Relaxed crystal structures

DySiO (R-3m), relaxed in r2SCAN:
{"group": "R-3m", "cell": {"a": 3.778, "c": 24.952}, "sites": [["Dy", "6c", 0, 0, 0.2238], ["Si", "6c", 0, 0, 0.3529], ["O", "6c", 0, 0, 0.1316]]}
